Relaxed structures from a DFT study of Ru at the coincidence interface of Mo(110) with TiN(001)

They can include metastable forms and reference structures, such as a clean host or a free molecule. Learned potentials proposed many of the starting structures, and made any amorphous part.

A periodic cell (Mo70N40RuTi40), relaxed in r2SCAN with the first 32 atoms held:
151
Lattice="8.1857 0 0 1.819 10.29 0 0 0 22.2019" pbc="T T T"
N 4.09 0.006 18.455
N 6.087 2.063 18.514
N 3.911 8.24 18.514
N 8.182 0.006 18.633
Ti 6.169 0.065 18.627
Ti 4.034 2.012 18.583
Ti 6.021 4.099 18.626
Ti 3.978 6.204 18.626
Ti 5.964 8.291 18.583
Ti 3.829 10.238 18.627
N 2.019 2.012 18.674
Ti 8.172 2.114 18.725
N 4.009 4.093 18.707
N 8.087 4.115 18.713
Ti 1.993 4.153 18.685
N 1.911 6.188 18.713
N 5.989 6.21 18.707
Ti 8.005 6.15 18.685
Ti 1.826 8.189 18.725
N 7.979 8.291 18.674
Mo 4.085 3.926 20.912
Mo 5.914 6.377 20.912
Mo 2.296 1.406 21.02
Mo 7.702 8.897 21.02
Mo 7.676 1.219 21.227
Mo 5.025 1.287 21.184
Mo 6.89 3.856 21.203
Mo 3.109 6.447 21.203
Mo 4.973 9.016 21.184
Mo 2.322 9.084 21.227
Mo 1.296 3.853 21.275
Mo 8.702 6.45 21.275
Mo 1.369 0.047 1.148
Mo 4.09 0.007 1.056
Mo 3.175 2.606 1.105
Mo 5.878 2.582 1.092
Mo 2.302 5.147 1.144
Mo 4.999 5.151 1.089
Mo 7.696 5.157 1.145
Mo 4.118 7.722 1.093
Mo 6.821 7.696 1.104
Mo 8.627 10.255 1.147
Mo 0.458 2.554 1.168
Mo 9.539 7.748 1.169
Mo 2.292 1.288 3.339
Mo 4.995 1.297 3.332
Mo 7.718 1.294 3.345
Mo 4.094 3.87 3.339
Mo 6.809 3.868 3.348
Mo 3.187 6.434 3.347
Mo 5.901 6.434 3.339
Mo 2.278 9.009 3.346
Mo 5 9.005 3.332
Mo 7.704 9.017 3.339
Mo 1.361 3.865 3.353
Mo 8.635 6.438 3.353
Mo 0.473 2.581 5.545
Mo 5.916 2.597 5.533
Mo 4.08 7.706 5.533
Mo 9.522 7.723 5.544
Mo 1.361 0.003 5.551
Mo 4.088 0.006 5.572
Mo 6.815 0.012 5.551
Mo 3.19 2.586 5.57
Mo 2.27 5.149 5.568
Mo 4.997 5.151 5.588
Mo 7.725 5.155 5.568
Mo 6.805 7.717 5.568
Mo 2.267 1.297 7.734
Mo 5.106 1.446 7.722
Mo 4.885 8.856 7.718
Mo 7.728 9.007 7.733
Mo 7.736 1.268 7.774
Mo 1.357 3.808 7.802
Mo 4.107 3.908 7.839
Mo 6.918 3.9 7.773
Mo 3.076 6.403 7.775
Mo 5.888 6.396 7.84
Mo 8.637 6.497 7.802
Mo 2.259 9.038 7.772
Ru 5.903 10.288 9.454
Mo 1.54 0.036 9.97
Mo 3.565 2.395 10.039
Mo 8.36 2.389 10.009
Mo 1.645 7.911 10.006
Mo 6.458 7.894 10.025
Mo 8.455 10.269 9.97
Mo 5.805 4.119 10.117
Mo 2.079 4.549 10.148
Mo 7.931 5.742 10.146
Mo 4.19 6.179 10.116
N 2.026 0.003 12.122
Ti 4.091 0.004 12.067
N 6.155 0.008 12.122
Ti 6.074 2.064 12.122
Ti 3.928 8.237 12.117
Ti 8.183 0.005 12.223
Ti 1.968 2.09 12.186
N 4.012 2.071 12.164
N 8.124 2.084 12.212
N 1.877 8.218 12.211
N 5.989 8.229 12.159
Ti 8.033 8.212 12.187
Ti 3.987 4.143 12.281
N 6.031 4.102 12.267
Ti 8.088 4.105 12.287
N 1.945 4.152 12.305
N 8.057 6.149 12.304
Ti 1.913 6.197 12.285
N 3.97 6.199 12.267
Ti 6.014 6.159 12.277
N 4.091 0.005 14.242
Ti 2.044 -0.001 14.261
Ti 6.136 0.011 14.261
N 8.183 0.005 14.323
N 1.994 2.06 14.339
Ti 4.034 2.05 14.298
N 6.085 2.058 14.286
Ti 8.135 2.066 14.327
Ti 1.865 8.236 14.327
N 3.915 8.243 14.286
N 8.005 8.241 14.338
Ti 5.965 8.251 14.298
Ti 1.954 4.126 14.392
N 3.996 4.122 14.384
Ti 6.039 4.105 14.363
N 8.088 4.122 14.392
N 1.912 6.179 14.391
Ti 3.961 6.197 14.364
N 6.003 6.179 14.383
Ti 8.045 6.176 14.392
N 2.04 0.005 16.449
Ti 4.089 0.006 16.434
N 6.14 0.007 16.449
Ti 8.183 0.006 16.477
Ti 1.991 2.05 16.521
Ti 6.097 2.05 16.467
N 4.042 2.06 16.456
N 8.14 2.058 16.499
N 1.95 4.117 16.547
Ti 3.994 4.112 16.535
N 6.048 4.122 16.509
Ti 8.097 4.107 16.521
Ti 1.901 6.195 16.521
N 3.951 6.181 16.508
Ti 6.005 6.19 16.535
N 8.049 6.185 16.547
N 1.859 8.244 16.499
N 5.957 8.242 16.455
Ti 3.901 8.252 16.466
Ti 8.008 8.253 16.52

A periodic cell (Mo69N40RuTi40), relaxed in r2SCAN with the first 32 atoms held:
150
Lattice="8.1857 0 0 1.819 10.29 0 0 0 22.2019" pbc="T T T"
N 4.09 0.006 18.455
N 6.087 2.063 18.514
N 3.911 8.24 18.514
N 8.182 0.006 18.633
Ti 6.169 0.065 18.627
Ti 4.034 2.012 18.583
Ti 6.021 4.099 18.626
Ti 3.978 6.204 18.626
Ti 5.964 8.291 18.583
Ti 3.829 10.238 18.627
N 2.019 2.012 18.674
Ti 8.172 2.114 18.725
N 4.009 4.093 18.707
N 8.087 4.115 18.713
Ti 1.993 4.153 18.685
N 1.911 6.188 18.713
N 5.989 6.21 18.707
Ti 8.005 6.15 18.685
Ti 1.826 8.189 18.725
N 7.979 8.291 18.674
Mo 4.085 3.926 20.912
Mo 5.914 6.377 20.912
Mo 2.296 1.406 21.02
Mo 7.702 8.897 21.02
Mo 7.676 1.219 21.227
Mo 5.025 1.287 21.184
Mo 6.89 3.856 21.203
Mo 3.109 6.447 21.203
Mo 4.973 9.016 21.184
Mo 2.322 9.084 21.227
Mo 1.296 3.853 21.275
Mo 8.702 6.45 21.275
Mo 4.091 0.007 1.071
Mo 3.178 2.605 1.12
Mo 5.881 2.58 1.104
Mo 5 5.152 1.098
Mo 4.119 7.724 1.107
Mo 6.821 7.694 1.115
Mo 1.369 0.046 1.164
Mo 0.461 2.553 1.177
Mo 2.305 5.146 1.158
Mo 7.696 5.156 1.16
Mo 9.54 7.748 1.18
Mo 8.629 10.255 1.166
Mo 2.292 1.285 3.368
Mo 4.996 1.296 3.371
Mo 7.717 1.294 3.382
Mo 1.365 3.859 3.378
Mo 4.1 3.862 3.368
Mo 6.816 3.871 3.359
Mo 3.187 6.435 3.368
Mo 5.901 6.439 3.366
Mo 8.639 6.442 3.375
Mo 2.282 9.01 3.382
Mo 4.999 9.002 3.357
Mo 7.71 9.017 3.368
Mo 1.373 0.013 5.608
Mo 4.095 0.005 5.597
Mo 6.814 0 5.594
Mo 0.463 2.57 5.587
Mo 3.19 2.586 5.617
Mo 5.901 2.582 5.582
Mo 4.998 5.147 5.612
Mo 7.719 5.144 5.586
Mo 2.28 5.151 5.59
Mo 4.097 7.726 5.589
Mo 6.81 7.718 5.612
Mo 9.534 7.729 5.584
Mo 2.309 1.3 7.815
Ru 5.052 1.321 7.753
Mo 7.718 1.266 7.817
Mo 1.331 3.828 7.807
Mo 6.867 3.848 7.783
Mo 3.109 6.441 7.783
Mo 5.902 6.407 7.835
Mo 8.649 6.457 7.812
Mo 2.272 9.042 7.81
Mo 7.709 9.001 7.807
Mo 4.087 3.886 7.865
Mo 4.987 8.997 7.865
Mo 6.301 0.192 9.942
Mo 3.872 2.005 9.989
Mo 8.356 2.426 9.992
Mo 1.625 7.865 9.993
Mo 6.268 8.247 10.038
Mo 3.596 10.175 9.957
Mo 5.744 4.042 10.09
Mo 2.202 4.505 10.082
Mo 7.813 5.774 10.095
Mo 4.259 6.271 10.08
Ti 4.091 0.004 12.04
Ti 8.18 0.009 12.095
Ti 2.002 2.078 12.124
Ti 6.093 2.058 12.124
Ti 3.908 8.247 12.115
Ti 8.003 8.221 12.115
N 2.032 0.003 12.157
N 6.152 0.007 12.157
N 4.031 2.052 12.183
N 8.149 2.074 12.179
Ti 3.994 4.126 12.196
Ti 8.104 4.11 12.194
Ti 1.902 6.186 12.184
N 3.962 6.203 12.249
Ti 6.006 6.168 12.21
N 1.851 8.227 12.179
N 5.97 8.25 12.202
N 1.965 4.136 12.254
N 6.04 4.098 12.256
N 8.04 6.159 12.263
N 4.091 0.006 14.236
Ti 2.038 0 14.271
Ti 6.143 0.01 14.276
N 8.183 0.005 14.273
Ti 4.039 2.049 14.291
N 1.997 2.062 14.305
N 6.094 2.058 14.279
Ti 8.145 2.063 14.294
Ti 6.039 4.107 14.341
N 8.093 4.121 14.35
N 1.909 6.18 14.348
Ti 3.959 6.193 14.338
Ti 1.855 8.239 14.29
N 3.907 8.241 14.277
N 8.003 8.238 14.308
Ti 5.96 8.252 14.292
Ti 1.962 4.125 14.352
N 4 4.12 14.35
N 6.001 6.18 14.354
Ti 8.041 6.175 14.355
N 2.04 0.007 16.441
Ti 4.09 0.006 16.437
N 6.14 0.005 16.441
N 4.044 2.06 16.446
N 5.956 8.241 16.448
Ti 8.183 0.006 16.477
Ti 1.989 2.054 16.502
Ti 6.101 2.053 16.453
N 8.141 2.058 16.48
N 1.95 4.119 16.525
Ti 3.993 4.116 16.529
N 6.048 4.122 16.495
Ti 8.1 4.111 16.507
Ti 1.899 6.191 16.507
N 3.95 6.18 16.494
Ti 6.006 6.187 16.527
N 8.049 6.183 16.527
N 1.858 8.244 16.479
Ti 3.897 8.249 16.454
Ti 8.012 8.247 16.508

A periodic cell (Mo69N40RuTi40), relaxed in r2SCAN with the first 32 atoms held:
150
Lattice="8.1857 0 0 1.819 10.29 0 0 0 22.2019" pbc="T T T"
N 4.09 0.006 18.455
N 6.087 2.063 18.514
N 3.911 8.24 18.514
N 8.182 0.006 18.633
Ti 6.169 0.065 18.627
Ti 4.034 2.012 18.583
Ti 6.021 4.099 18.626
Ti 3.978 6.204 18.626
Ti 5.964 8.291 18.583
Ti 3.829 10.238 18.627
N 2.019 2.012 18.674
Ti 8.172 2.114 18.725
N 4.009 4.093 18.707
N 8.087 4.115 18.713
Ti 1.993 4.153 18.685
N 1.911 6.188 18.713
N 5.989 6.21 18.707
Ti 8.005 6.15 18.685
Ti 1.826 8.189 18.725
N 7.979 8.291 18.674
Mo 4.085 3.926 20.912
Mo 5.914 6.377 20.912
Mo 2.296 1.406 21.02
Mo 7.702 8.897 21.02
Mo 7.676 1.219 21.227
Mo 5.025 1.287 21.184
Mo 6.89 3.856 21.203
Mo 3.109 6.447 21.203
Mo 4.973 9.016 21.184
Mo 2.322 9.084 21.227
Mo 1.296 3.853 21.275
Mo 8.702 6.45 21.275
Mo 4.095 0.004 1.073
Mo 3.181 2.602 1.12
Mo 5.885 2.578 1.107
Mo 5.004 5.149 1.102
Mo 4.123 7.722 1.105
Mo 6.825 7.697 1.121
Mo 1.373 0.043 1.169
Mo 0.464 2.551 1.178
Mo 2.308 5.145 1.156
Mo 7.7 5.157 1.158
Mo 9.545 7.747 1.181
Mo 8.632 10.254 1.165
Mo 2.299 1.282 3.365
Mo 5.003 1.29 3.366
Mo 7.724 1.289 3.382
Mo 1.367 3.857 3.376
Mo 4.108 3.861 3.364
Mo 6.817 3.863 3.366
Mo 3.197 6.434 3.369
Mo 5.91 6.439 3.366
Mo 8.646 6.439 3.376
Mo 2.29 9.006 3.382
Mo 5.014 9.003 3.373
Mo 7.72 9.01 3.369
Mo 1.381 0.001 5.603
Mo 0.472 2.57 5.578
Mo 3.2 2.579 5.606
Mo 5.916 2.573 5.586
Mo 2.296 5.146 5.578
Mo 5.013 5.148 5.606
Mo 7.73 5.146 5.588
Mo 4.118 7.724 5.594
Mo 6.826 7.715 5.633
Mo 9.546 7.724 5.593
Mo 5.928 10.282 5.604
Mo 8.638 10.286 5.605
Mo 7.736 1.25 7.816
Mo 2.303 1.29 7.799
Mo 1.361 3.817 7.803
Mo 4.114 3.891 7.84
Mo 6.907 3.876 7.784
Mo 3.139 6.415 7.775
Mo 8.699 6.446 7.803
Mo 2.28 9.026 7.808
Mo 5.047 1.339 7.852
Mo 5.926 6.411 7.875
Mo 4.995 8.991 7.898
Mo 7.71 8.958 7.883
Mo 6.415 0.166 9.93
Mo 3.725 2.052 10.024
Mo 8.35 2.457 9.992
Mo 1.741 7.835 10.009
Mo 3.601 10.15 9.967
Mo 5.744 4.063 10.084
Mo 2.181 4.522 10.096
Mo 7.803 5.833 10.068
Mo 4.241 6.266 10.075
Ru 6.065 8.211 10.142
Ti 4.084 0.008 12.027
N 6.135 0.005 12.136
Ti 8.174 0.009 12.083
Ti 1.99 2.084 12.117
Ti 6.081 2.061 12.112
Ti 3.9 8.245 12.118
Ti 7.986 8.232 12.063
N 2.024 0.003 12.164
N 4.021 2.054 12.197
N 8.138 2.082 12.179
Ti 3.987 4.136 12.204
N 6.031 4.105 12.245
Ti 8.09 4.126 12.185
Ti 1.892 6.197 12.198
Ti 5.999 6.183 12.196
N 8.028 6.178 12.249
N 1.841 8.234 12.188
N 5.953 8.248 12.238
N 1.952 4.147 12.261
N 3.957 6.204 12.263
N 4.083 0.009 14.232
Ti 2.033 0.004 14.273
Ti 6.135 0.01 14.268
N 8.175 0.009 14.271
N 1.99 2.066 14.307
Ti 4.034 2.051 14.291
N 6.086 2.061 14.272
Ti 8.135 2.067 14.291
Ti 6.033 4.112 14.335
N 8.085 4.127 14.345
Ti 3.952 6.196 14.348
N 5.993 6.183 14.349
Ti 8.031 6.185 14.348
Ti 1.844 8.244 14.289
N 3.897 8.245 14.281
N 7.995 8.242 14.298
Ti 5.954 8.254 14.315
Ti 1.953 4.128 14.352
N 3.992 4.123 14.353
N 1.9 6.185 14.352
N 2.036 0.01 16.444
Ti 4.086 0.009 16.436
N 6.137 0.007 16.439
N 4.04 2.063 16.447
N 5.952 8.244 16.448
Ti 8.179 0.009 16.478
Ti 1.984 2.056 16.505
Ti 6.099 2.054 16.452
N 8.137 2.061 16.478
N 1.946 4.121 16.525
Ti 3.989 4.117 16.529
N 6.045 4.124 16.492
Ti 8.096 4.112 16.505
Ti 1.894 6.193 16.508
N 3.946 6.181 16.497
Ti 6.003 6.188 16.528
N 8.045 6.186 16.525
N 1.853 8.246 16.479
Ti 3.892 8.252 16.455
Ti 8.008 8.251 16.511

A periodic cell (Mo69N40RuTi40), relaxed in r2SCAN with the first 32 atoms held:
150
Lattice="8.1857 0 0 1.819 10.29 0 0 0 22.2019" pbc="T T T"
N 4.09 0.006 18.455
N 6.087 2.063 18.514
N 3.911 8.24 18.514
N 8.182 0.006 18.633
Ti 6.169 0.065 18.627
Ti 4.034 2.012 18.583
Ti 6.021 4.099 18.626
Ti 3.978 6.204 18.626
Ti 5.964 8.291 18.583
Ti 3.829 10.238 18.627
N 2.019 2.012 18.674
Ti 8.172 2.114 18.725
N 4.009 4.093 18.707
N 8.087 4.115 18.713
Ti 1.993 4.153 18.685
N 1.911 6.188 18.713
N 5.989 6.21 18.707
Ti 8.005 6.15 18.685
Ti 1.826 8.189 18.725
N 7.979 8.291 18.674
Mo 4.085 3.926 20.912
Mo 5.914 6.377 20.912
Mo 2.296 1.406 21.02
Mo 7.702 8.897 21.02
Mo 7.676 1.219 21.227
Mo 5.025 1.287 21.184
Mo 6.89 3.856 21.203
Mo 3.109 6.447 21.203
Mo 4.973 9.016 21.184
Mo 2.322 9.084 21.227
Mo 1.296 3.853 21.275
Mo 8.702 6.45 21.275
Mo 4.087 0.008 1.075
Mo 3.174 2.607 1.118
Mo 5.875 2.583 1.105
Mo 4.996 5.154 1.102
Mo 4.114 7.727 1.105
Mo 6.819 7.701 1.116
Mo 1.367 0.053 1.163
Mo 0.454 2.56 1.181
Mo 2.299 5.151 1.158
Mo 7.691 5.163 1.157
Mo 9.538 7.755 1.179
Mo 8.626 10.261 1.166
Mo 2.282 1.295 3.365
Mo 4.99 1.303 3.365
Mo 7.71 1.3 3.381
Mo 1.351 3.866 3.369
Mo 4.09 3.872 3.367
Mo 6.798 3.877 3.375
Mo 3.182 6.442 3.374
Mo 8.631 6.45 3.377
Mo 5.891 6.45 3.369
Mo 2.278 9.014 3.383
Mo 5.003 9.018 3.358
Mo 7.709 9.021 3.37
Mo 1.363 0.018 5.601
Mo 4.08 0.011 5.589
Mo 6.803 0.011 5.6
Mo 3.182 2.595 5.612
Mo 5.892 2.591 5.592
Mo 8.639 2.585 5.581
Mo 2.266 5.16 5.574
Mo 4.981 5.168 5.631
Mo 7.713 5.165 5.589
Mo 4.086 7.729 5.602
Mo 6.801 7.723 5.617
Mo 9.538 7.736 5.59
Mo 2.286 1.31 7.799
Mo 7.729 1.303 7.81
Mo 1.349 3.874 7.795
Mo 4.09 3.888 7.844
Mo 6.891 3.892 7.788
Ru 3.087 6.459 7.762
Mo 8.661 6.496 7.812
Mo 4.925 8.934 7.849
Mo 7.698 9.012 7.804
Mo 2.248 9.068 7.814
Mo 5.024 1.329 7.86
Mo 5.902 6.407 7.854
Mo 6.415 0.143 9.958
Mo 3.742 2.023 10.037
Mo 8.378 2.457 9.998
Mo 1.707 7.832 9.985
Mo 6.251 8.254 10.016
Mo 3.609 10.158 9.963
Mo 5.715 4.049 10.074
Mo 2.238 4.483 10.092
Mo 7.825 5.785 10.066
Mo 4.188 6.255 10.057
Ti 5.915 10.288 12.041
Ti 0.003 0.002 12.091
Ti 2.002 2.078 12.126
Ti 6.095 2.056 12.112
Ti 3.919 8.239 12.105
Ti 8.008 8.213 12.106
N 6.156 0.005 12.16
N 4.035 2.044 12.203
N 8.153 2.072 12.184
Ti 4 4.128 12.199
N 6.04 4.097 12.246
Ti 8.1 4.112 12.182
Ti 1.902 6.183 12.197
N 3.975 6.199 12.234
Ti 6.017 6.168 12.216
N 8.047 6.158 12.249
N 1.857 8.224 12.176
N 5.976 8.245 12.194
N 3.853 10.288 12.166
N 1.966 4.135 12.265
N 4.094 0.003 14.237
N 0 0.003 14.275
Ti 6.147 0.007 14.268
Ti 4.043 2.045 14.293
N 1.999 2.06 14.311
N 6.096 2.056 14.276
Ti 8.145 2.061 14.293
Ti 6.042 4.106 14.34
N 8.095 4.119 14.348
N 1.911 6.178 14.346
Ti 3.965 6.192 14.335
N 6.004 6.178 14.35
Ti 1.86 8.236 14.292
N 3.911 8.239 14.275
N 8.006 8.236 14.303
Ti 5.963 8.251 14.291
Ti 3.859 10.287 14.27
Ti 1.963 4.124 14.356
N 4.001 4.119 14.351
Ti 8.043 6.173 14.352
N 2.042 0.006 16.441
Ti 4.091 0.005 16.438
N 6.141 0.004 16.44
N 4.044 2.059 16.448
N 5.957 8.24 16.446
Ti 8.184 0.005 16.48
Ti 1.989 2.053 16.505
Ti 6.103 2.052 16.455
N 8.142 2.057 16.48
N 1.951 4.118 16.527
Ti 3.994 4.114 16.53
N 6.05 4.121 16.494
Ti 8.101 4.109 16.509
Ti 1.901 6.191 16.503
N 3.952 6.179 16.492
Ti 6.008 6.186 16.52
N 8.051 6.182 16.524
N 1.859 8.243 16.479
Ti 3.898 8.249 16.456
Ti 8.013 8.247 16.506

A periodic cell (Mo69N40RuTi40), relaxed in r2SCAN with the first 32 atoms held:
150
Lattice="8.1857 0 0 1.819 10.29 0 0 0 22.2019" pbc="T T T"
N 4.09 0.006 18.455
N 6.087 2.063 18.514
N 3.911 8.24 18.514
N 8.182 0.006 18.633
Ti 6.169 0.065 18.627
Ti 4.034 2.012 18.583
Ti 6.021 4.099 18.626
Ti 3.978 6.204 18.626
Ti 5.964 8.291 18.583
Ti 3.829 10.238 18.627
N 2.019 2.012 18.674
Ti 8.172 2.114 18.725
N 4.009 4.093 18.707
N 8.087 4.115 18.713
Ti 1.993 4.153 18.685
N 1.911 6.188 18.713
N 5.989 6.21 18.707
Ti 8.005 6.15 18.685
Ti 1.826 8.189 18.725
N 7.979 8.291 18.674
Mo 4.085 3.926 20.912
Mo 5.914 6.377 20.912
Mo 2.296 1.406 21.02
Mo 7.702 8.897 21.02
Mo 7.676 1.219 21.227
Mo 5.025 1.287 21.184
Mo 6.89 3.856 21.203
Mo 3.109 6.447 21.203
Mo 4.973 9.016 21.184
Mo 2.322 9.084 21.227
Mo 1.296 3.853 21.275
Mo 8.702 6.45 21.275
Mo 3.177 2.591 1.121
Mo 5.881 2.568 1.106
Mo 5 5.135 1.104
Mo 4.119 7.708 1.105
Mo 6.822 7.68 1.118
Mo 5.909 10.284 1.073
Mo 1.368 0.032 1.166
Mo 0.457 2.539 1.18
Mo 2.303 5.13 1.16
Mo 7.697 5.143 1.161
Mo 9.542 7.733 1.18
Mo 8.628 10.24 1.165
Mo 2.289 1.262 3.365
Mo 4.996 1.268 3.367
Mo 7.715 1.27 3.381
Mo 1.364 3.835 3.382
Mo 4.101 3.835 3.371
Mo 6.809 3.839 3.377
Mo 3.19 6.407 3.372
Mo 5.903 6.408 3.369
Mo 8.638 6.411 3.377
Mo 2.286 8.982 3.38
Mo 5.008 8.976 3.361
Mo 7.711 8.986 3.361
Mo 0.463 2.534 5.587
Mo 3.192 2.546 5.619
Mo 5.901 2.546 5.61
Mo 2.285 5.103 5.594
Mo 4.998 5.104 5.637
Mo 7.718 5.097 5.601
Mo 4.102 7.677 5.591
Mo 6.812 7.675 5.606
Mo 9.537 7.683 5.578
Mo 8.63 10.249 5.595
Mo 3.191 10.253 5.59
Mo 5.908 10.255 5.58
Mo 7.733 1.215 7.798
Mo 2.297 1.252 7.801
Mo 1.346 3.775 7.812
Mo 6.872 3.796 7.839
Mo 3.111 6.385 7.795
Mo 8.67 6.428 7.795
Mo 4.958 8.9 7.848
Mo 7.708 8.95 7.796
Mo 2.265 8.991 7.803
Mo 5.015 1.236 7.852
Mo 4.127 3.859 7.93
Mo 5.927 6.351 7.869
Mo 6.419 0.113 9.965
Mo 3.696 2.098 9.956
Mo 8.353 2.404 9.98
Mo 1.627 7.884 10.019
Mo 3.609 10.129 9.955
Mo 2.034 4.625 10.091
Mo 7.853 5.869 10.109
Mo 4.232 6.311 10.081
Mo 6.237 8.275 10.052
Ru 5.831 4.212 10.164
Ti 4.084 0.04 12.032
Ti 6.075 2.103 12.043
Ti 8.177 0.03 12.103
Ti 1.991 2.103 12.09
Ti 7.995 8.244 12.135
Ti 3.905 8.266 12.125
N 2.029 0.028 12.158
N 6.145 0.043 12.16
N 4.027 2.092 12.154
N 8.135 2.101 12.172
Ti 8.089 4.136 12.208
N 1.954 4.162 12.244
Ti 3.988 4.154 12.183
Ti 1.9 6.211 12.219
N 3.959 6.221 12.248
Ti 5.999 6.193 12.208
N 1.847 8.25 12.196
N 5.963 8.279 12.209
N 6.035 4.136 12.268
N 8.032 6.191 12.285
N 4.086 0.028 14.229
Ti 2.036 0.022 14.269
Ti 6.135 0.036 14.266
N 8.177 0.026 14.275
N 1.992 2.08 14.296
Ti 4.037 2.072 14.287
N 6.088 2.08 14.257
Ti 8.135 2.081 14.285
Ti 1.959 4.137 14.345
N 3.995 4.138 14.341
N 8.089 4.139 14.348
Ti 3.957 6.206 14.341
Ti 1.851 8.261 14.303
N 3.904 8.259 14.285
Ti 5.956 8.272 14.294
N 7.998 8.26 14.316
Ti 6.035 4.127 14.359
N 1.905 6.196 14.359
N 5.997 6.198 14.354
Ti 8.034 6.194 14.367
N 2.038 0.016 16.44
Ti 4.087 0.017 16.435
N 6.137 0.016 16.438
N 4.042 2.068 16.443
N 5.954 8.251 16.448
Ti 8.181 0.017 16.475
Ti 1.986 2.062 16.506
Ti 6.099 2.06 16.459
N 8.138 2.067 16.478
N 1.949 4.127 16.522
Ti 3.991 4.122 16.521
N 6.047 4.13 16.493
Ti 8.099 4.117 16.502
Ti 1.898 6.199 16.51
N 3.949 6.188 16.496
Ti 6.004 6.196 16.528
N 8.048 6.193 16.532
N 1.856 8.253 16.483
Ti 3.894 8.26 16.457
Ti 8.01 8.259 16.508

A periodic cell (Mo70N40RuTi40), relaxed in r2SCAN with the first 32 atoms held:
151
Lattice="8.1857 0 0 1.819 10.29 0 0 0 22.2019" pbc="T T T"
N 4.09 0.006 18.455
N 6.087 2.063 18.514
N 3.911 8.24 18.514
N 8.182 0.006 18.633
Ti 6.169 0.065 18.627
Ti 4.034 2.012 18.583
Ti 6.021 4.099 18.626
Ti 3.978 6.204 18.626
Ti 5.964 8.291 18.583
Ti 3.829 10.238 18.627
N 2.019 2.012 18.674
Ti 8.172 2.114 18.725
N 4.009 4.093 18.707
N 8.087 4.115 18.713
Ti 1.993 4.153 18.685
N 1.911 6.188 18.713
N 5.989 6.21 18.707
Ti 8.005 6.15 18.685
Ti 1.826 8.189 18.725
N 7.979 8.291 18.674
Mo 4.085 3.926 20.912
Mo 5.914 6.377 20.912
Mo 2.296 1.406 21.02
Mo 7.702 8.897 21.02
Mo 7.676 1.219 21.227
Mo 5.025 1.287 21.184
Mo 6.89 3.856 21.203
Mo 3.109 6.447 21.203
Mo 4.973 9.016 21.184
Mo 2.322 9.084 21.227
Mo 1.296 3.853 21.275
Mo 8.702 6.45 21.275
Mo 5.885 2.541 1.093
Mo 3.179 2.563 1.101
Mo 2.308 5.103 1.145
Mo 5.001 5.108 1.088
Mo 7.698 5.113 1.149
Mo 4.122 7.682 1.086
Mo 6.824 7.651 1.101
Mo 8.629 10.211 1.148
Mo 5.911 10.256 1.055
Mo 1.369 0.004 1.155
Mo 0.459 2.511 1.16
Mo 9.546 7.703 1.164
Mo 2.288 1.212 3.33
Mo 5 1.215 3.332
Mo 1.372 3.777 3.347
Mo 4.112 3.78 3.342
Mo 6.821 3.787 3.343
Mo 3.197 6.354 3.343
Mo 5.904 6.357 3.336
Mo 2.289 8.928 3.344
Mo 5.014 8.92 3.328
Mo 7.717 8.924 3.326
Mo 7.714 1.216 3.353
Mo 8.646 6.353 3.353
Mo 2.305 5.022 5.544
Mo 7.737 5.036 5.535
Mo 1.357 7.609 5.548
Mo 4.098 7.599 5.547
Mo 5.898 10.143 5.512
Mo 3.175 10.168 5.535
Mo 5.906 2.45 5.578
Mo 0.459 2.463 5.557
Mo 3.194 2.466 5.565
Mo 5.023 5.026 5.585
Mo 6.822 7.588 5.575
Mo 8.643 10.161 5.55
Mo 4.901 0.943 7.652
Mo 7.757 1.105 7.737
Mo 3.162 6.252 7.739
Mo 8.746 6.293 7.736
Mo 2.274 1.147 7.765
Mo 1.386 3.676 7.787
Mo 4.126 3.728 7.798
Mo 6.939 3.827 7.764
Mo 5.924 6.294 7.832
Mo 4.921 8.8 7.808
Mo 7.709 8.777 7.837
Mo 2.28 8.899 7.771
Ru 5.899 2.15 9.467
Mo 3.38 2.32 9.934
Mo 8.479 2.321 10.006
Mo 3.594 10.126 9.972
Mo 8.433 10.064 9.972
Mo 2.088 4.638 10.051
Mo 7.755 6.243 10.124
Mo 4.106 6.513 10.131
Mo 1.742 7.896 10.079
Mo 6.079 8.319 10.119
Mo 5.806 4.488 10.188
Ti 4.084 0.101 12.065
N 6.141 0.077 12.145
N 3.998 2.148 12.126
Ti 6.076 2.136 12.109
N 2.029 0.073 12.184
Ti 8.185 0.067 12.159
Ti 1.964 2.141 12.225
N 8.126 2.152 12.151
Ti 3.956 4.222 12.196
Ti 8.075 4.212 12.178
Ti 3.891 8.331 12.234
N 5.946 8.341 12.249
Ti 7.995 8.299 12.241
N 1.924 4.228 12.252
N 6.011 4.203 12.261
Ti 1.887 6.252 12.294
N 3.933 6.281 12.302
Ti 5.975 6.284 12.311
N 8.018 6.25 12.283
N 1.855 8.284 12.251
Ti 2.034 0.058 14.309
N 4.08 0.068 14.25
Ti 6.128 0.069 14.287
N 8.17 0.064 14.31
N 1.984 2.118 14.339
Ti 4.027 2.113 14.289
N 6.075 2.114 14.274
Ti 8.122 2.121 14.276
Ti 6.026 4.161 14.337
N 3.897 8.293 14.339
Ti 5.947 8.314 14.336
Ti 1.938 4.177 14.371
N 3.982 4.172 14.359
N 8.074 4.172 14.351
N 1.891 6.234 14.392
Ti 3.94 6.235 14.383
N 5.986 6.232 14.397
Ti 8.03 6.224 14.381
Ti 1.845 8.294 14.353
N 7.99 8.293 14.361
Ti 4.086 0.036 16.447
N 2.033 0.034 16.461
N 6.134 0.034 16.454
Ti 8.175 0.041 16.498
Ti 1.982 2.083 16.497
N 4.037 2.087 16.453
Ti 6.093 2.08 16.454
N 8.133 2.087 16.487
N 1.943 4.144 16.535
Ti 3.989 4.135 16.544
N 6.041 4.146 16.5
Ti 8.09 4.13 16.524
Ti 1.891 6.21 16.522
N 3.943 6.202 16.517
Ti 5.999 6.208 16.537
N 8.042 6.207 16.542
N 1.851 8.271 16.513
Ti 3.89 8.278 16.468
N 5.95 8.268 16.47
Ti 8.005 8.278 16.515
